Relaxed surfaces of GaPd6Al (P4/mmm)

Miller indices refer to the conventional cell with roughly a = 3.9 Å, c = 7.8 Å. A slab's termination, or an adsorbate's site, needn't be the most stable one. Unless it was free, the lattice is the bulk crystal's, which may come from another functional.

A (112) slab (5 Al, 5 Ga and 30 Pd atoms), relaxed in r2SCAN with the first 8 atoms held:
40
Lattice="5.4882 0 0 0 9.4938 0 0 0 23.2542" pbc="T T F"
Pd 1.372 0.763 11.618
Pd 4.116 0.763 11.618
Ga 0 3.149 11.627
Pd 2.744 3.149 11.627
Pd 1.372 5.535 11.636
Pd 4.116 5.535 11.636
Pd 0 7.895 11.627
Al 2.744 7.895 11.627
Pd 0 1.559 7.167
Pd 1.389 3.937 7.173
Pd 4.099 3.937 7.173
Pd 2.744 6.302 7.181
Pd 1.36 8.715 7.177
Pd 4.128 8.715 7.177
Al 2.744 1.571 7.344
Ga 0 6.316 7.28
Pd 1.366 2.352 9.402
Pd 4.122 2.352 9.402
Pd 0 4.734 9.405
Ga 2.744 4.732 9.378
Pd 1.374 7.121 9.41
Pd 4.114 7.121 9.41
Al 0 9.483 9.372
Pd 2.744 9.472 9.406
Pd 0 1.563 13.849
Pd 2.744 6.318 13.848
Pd 1.374 8.67 13.844
Pd 4.114 8.67 13.844
Ga 2.744 1.565 13.877
Pd 1.366 3.945 13.852
Pd 4.122 3.945 13.852
Al 0 6.307 13.882
Al 2.744 4.726 15.911
Ga 0 9.474 15.975
Pd 1.389 2.36 16.082
Pd 4.099 2.36 16.082
Pd 0 4.738 16.088
Pd 1.36 7.076 16.078
Pd 4.128 7.076 16.078
Pd 2.744 9.489 16.073

A (001) slab (2 Al, 2 Ga and 12 Pd atoms), relaxed in r2SCAN with the first 8 atoms held:
16
Lattice="3.8807 0 0 0 3.8807 0 0 0 27.8214" pbc="T T F"
Pd 1.94 0 10.983
Pd 0 1.94 10.983
Ga 0 0 12.935
Pd 1.94 1.94 12.935
Pd 1.94 0 14.887
Pd 0 1.94 14.887
Al 0 0 16.808
Pd 1.94 1.94 16.808
Pd 1.94 0 7.212
Pd 0 1.94 7.212
Al 0 0 9.049
Pd 1.94 1.94 9.075
Pd 1.94 0 18.747
Pd 0 1.94 18.747
Ga 0 0 20.504
Pd 1.94 1.94 20.753

A (113) slab (12 Al, 12 Ga and 72 Pd atoms), relaxed in r2SCAN with the first 36 atoms held:
96
Lattice="5.4882 0 0 0 22.6082 0 0 0 25.5632" pbc="T T F"
Ga 0 5.309 10.901
Pd 2.744 5.309 10.901
Pd 0 16.613 10.901
Ga 2.744 16.613 10.901
Pd 1.372 7.646 11.382
Pd 4.116 7.646 11.382
Pd 1.372 18.95 11.382
Pd 4.116 18.95 11.382
Pd 0 9.962 11.841
Al 2.744 9.962 11.841
Al 0 21.266 11.841
Pd 2.744 21.266 11.841
Pd 1.372 0.974 12.3
Pd 4.116 0.974 12.3
Pd 1.372 12.278 12.3
Pd 4.116 12.278 12.3
Pd 0 3.31 12.782
Ga 2.744 3.31 12.782
Ga 0 14.615 12.782
Pd 2.744 14.615 12.782
Pd 1.372 5.647 13.263
Pd 4.116 5.647 13.263
Pd 1.372 16.951 13.263
Pd 4.116 16.951 13.263
Al 0 7.963 13.722
Pd 2.744 7.963 13.722
Pd 0 19.267 13.722
Al 2.744 19.267 13.722
Pd 1.372 10.279 14.181
Pd 4.116 10.279 14.181
Pd 1.372 21.583 14.181
Pd 4.116 21.583 14.181
Ga 0 1.312 14.662
Pd 2.744 1.312 14.662
Pd 0 12.616 14.662
Ga 2.744 12.616 14.662
Pd 0 20.358 7.318
Ga 2.744 20.757 7.356
Pd 1.363 0.314 7.632
Pd 4.125 0.314 7.632
Pd 1.368 11.819 7.777
Pd 4.121 11.819 7.777
Pd 2.744 2.593 8.096
Pd 0 14.077 8.05
Al 0 2.62 8.27
Al 2.744 13.979 8.302
Pd 1.361 4.931 8.55
Pd 4.127 4.931 8.55
Pd 1.402 16.328 8.585
Pd 4.086 16.328 8.585
Pd 2.744 18.698 8.858
Pd 0 7.22 9.047
Ga 2.744 7.262 9.125
Ga 0 18.549 9.079
Pd 1.384 9.568 9.442
Pd 4.104 9.568 9.442
Pd 1.366 20.97 9.562
Pd 4.123 20.97 9.562
Al 2.744 0.669 9.946
Pd 0 0.673 9.97
Al 0 11.93 9.978
Pd 2.744 11.861 10.042
Pd 1.378 2.98 10.45
Pd 4.11 2.98 10.45
Pd 1.363 14.25 10.427
Pd 4.125 14.25 10.427
Pd 1.381 3.675 15.137
Pd 4.108 3.675 15.137
Pd 1.366 14.945 15.113
Pd 4.122 14.945 15.113
Pd 0 6.064 15.521
Al 2.744 5.995 15.585
Al 0 17.256 15.618
Pd 2.744 17.252 15.593
Pd 1.378 19.563 16.001
Pd 4.11 19.563 16.001
Pd 1.36 8.357 16.121
Pd 4.129 8.357 16.121
Ga 0 10.663 16.438
Pd 2.744 10.705 16.517
Ga 2.744 21.984 16.484
Pd 0 21.835 16.706
Pd 1.342 1.597 16.978
Pd 4.146 1.597 16.978
Pd 1.383 12.994 17.014
Pd 4.105 12.994 17.014
Al 0 3.946 17.261
Al 2.744 15.305 17.293
Pd 2.744 3.848 17.513
Pd 0 15.332 17.468
Pd 1.376 6.106 17.786
Pd 4.112 6.106 17.786
Pd 1.381 17.611 17.931
Pd 4.107 17.611 17.931
Ga 0 19.776 18.207
Pd 2.744 20.175 18.245

A (100) slab (3 Al, 3 Ga and 18 Pd atoms), relaxed in r2SCAN with the first 8 atoms held:
24
Lattice="3.8807 0 0 0 7.7467 0 0 0 23.9818" pbc="T T F"
Ga 0 0 11.021
Pd 1.94 1.952 11.021
Al 0 3.873 11.021
Pd 1.94 5.795 11.021
Pd 1.94 0 12.961
Pd 0 1.952 12.961
Pd 1.94 3.873 12.961
Pd 0 5.795 12.961
Pd 1.94 2.029 7.062
Pd 1.94 5.718 7.062
Ga 0 0 7.299
Al 0 3.873 7.386
Pd 1.94 0 9.023
Pd 0 1.932 9.068
Pd 1.94 3.873 9.106
Pd 0 5.815 9.068
Ga 0 0 14.913
Pd 1.94 1.978 14.882
Al 0 3.873 14.935
Pd 1.94 5.769 14.882
Pd 1.94 0 16.719
Pd 0 1.946 16.759
Pd 1.94 3.873 16.803
Pd 0 5.801 16.759
